Relaxed crystal structures

Be2B2O5 (Imm2), relaxed in HSEsol:
{"group": "Imm2", "cell": {"a": 12.712, "b": 2.527, "c": 3.873}, "sites": [["B", "4c", 0.0941, 0, 0], ["Be", "4c", 0.1954, 0.5, 0.4971], ["O", "2a", 0, 0, 0.8235], ["O", "4c", 0.1099, 0.5, 0.2056], ["O", "4c", 0.1912, 0, 0.7536]]}

Be2B2O5 (Cm), relaxed in r2SCAN:
{"group": "Cm", "cell": {"a": 8.548, "b": 2.546, "c": 6.205, "beta": 105.35}, "sites": [["Be", "2a", 0, 0, 0], ["Be", "2a", 0.1236, 0.5, 0.4095], ["B", "2a", 0.3045, 0, 0.1854], ["B", "2a", 0.2453, 0, 0.7646], ["O", "2a", 0.1792, 0, 0.966], ["O", "2a", 0.9724, 0.5, 0.1586], ["O", "2a", 0.2817, 0.5, 0.3017], ["O", "2a", 0.3473, 0.5, 0.7886], ["O", "2a", 0.1271, 0, 0.5554]]}

Be2B2O5 (C2), relaxed in r2SCAN:
{"group": "I2", "cell": {"a": 5.647, "b": 3.751, "c": 6.039, "beta": 85.1}, "sites": [["Be", "4c", 0.2101, 0, 0.6046], ["B", "4c", 0.3968, 0.0289, 0.2011], ["O", "2b", 0, 0.2988, 0.5], ["O", "4c", 0.2189, 0.2908, 0.1297], ["O", "4c", 0.5943, 0.2128, 0.2773]]}

Be2B2O5 (Cmc21), relaxed in r2SCAN:
{"group": "Cmc2_1", "cell": {"a": 2.545, "b": 8.534, "c": 11.816}, "sites": [["Be", "4a", 0, 0.8907, 0], ["Be", "4a", 0, 0.4416, 0.2102], ["B", "4a", 0, 0.1617, 0.095], ["B", "4a", 0, 0.181, 0.8811], ["O", "4a", 0, 0.0777, 0.9848], ["O", "4a", 0, 0.3336, 0.0791], ["O", "4a", 0, 0.6163, 0.1553], ["O", "4a", 0, 0.7785, 0.891], ["O", "4a", 0, 0.9053, 0.2793]]}

Be2B2O5 (Cm), relaxed in r2SCAN:
{"group": "Cm", "cell": {"a": 8.773, "b": 2.558, "c": 6.14, "beta": 108.39}, "sites": [["Be", "2a", 0, 0, 0], ["Be", "2a", 0.3036, 0, 0.2031], ["B", "2a", 0.1301, 0.5, 0.389], ["B", "2a", 0.2345, 0, 0.7723], ["O", "2a", 0.1622, 0, 0.9468], ["O", "2a", 0.9881, 0.5, 0.1752], ["O", "2a", 0.2732, 0.5, 0.3318], ["O", "2a", 0.3338, 0.5, 0.7954], ["O", "2a", 0.1219, 0, 0.5263]]}

Be2Al2O5 (Cm), relaxed in r2SCAN:
{"group": "Cm", "cell": {"a": 9.373, "b": 2.898, "c": 6.8, "beta": 108.04}, "sites": [["Be", "2a", 0, 0, 0], ["Be", "2a", 0.1257, 0.5, 0.3802], ["Al", "2a", 0.3087, 0, 0.1981], ["Al", "2a", 0.2372, 0, 0.7533], ["O", "2a", 0.1581, 0, 0.9596], ["O", "2a", 0.9847, 0.5, 0.1457], ["O", "2a", 0.2826, 0.5, 0.3214], ["O", "2a", 0.3506, 0.5, 0.8062], ["O", "2a", 0.1215, 0, 0.4979]]}

Zn2Ga2O5 (Cm), relaxed in r2SCAN:
{"group": "Cm", "cell": {"a": 10.441, "b": 3.144, "c": 7.548, "beta": 105.57}, "sites": [["Zn", "2a", 0, 0, 0], ["Zn", "2a", 0.115, 0.5, 0.4003], ["Ga", "2a", 0.3042, 0, 0.196], ["Ga", "2a", 0.2413, 0, 0.7657], ["O", "2a", 0.1753, 0, 0.9714], ["O", "2a", 0.9736, 0.5, 0.1569], ["O", "2a", 0.2785, 0.5, 0.3091], ["O", "2a", 0.3417, 0.5, 0.7966], ["O", "2a", 0.1192, 0, 0.5447]]}
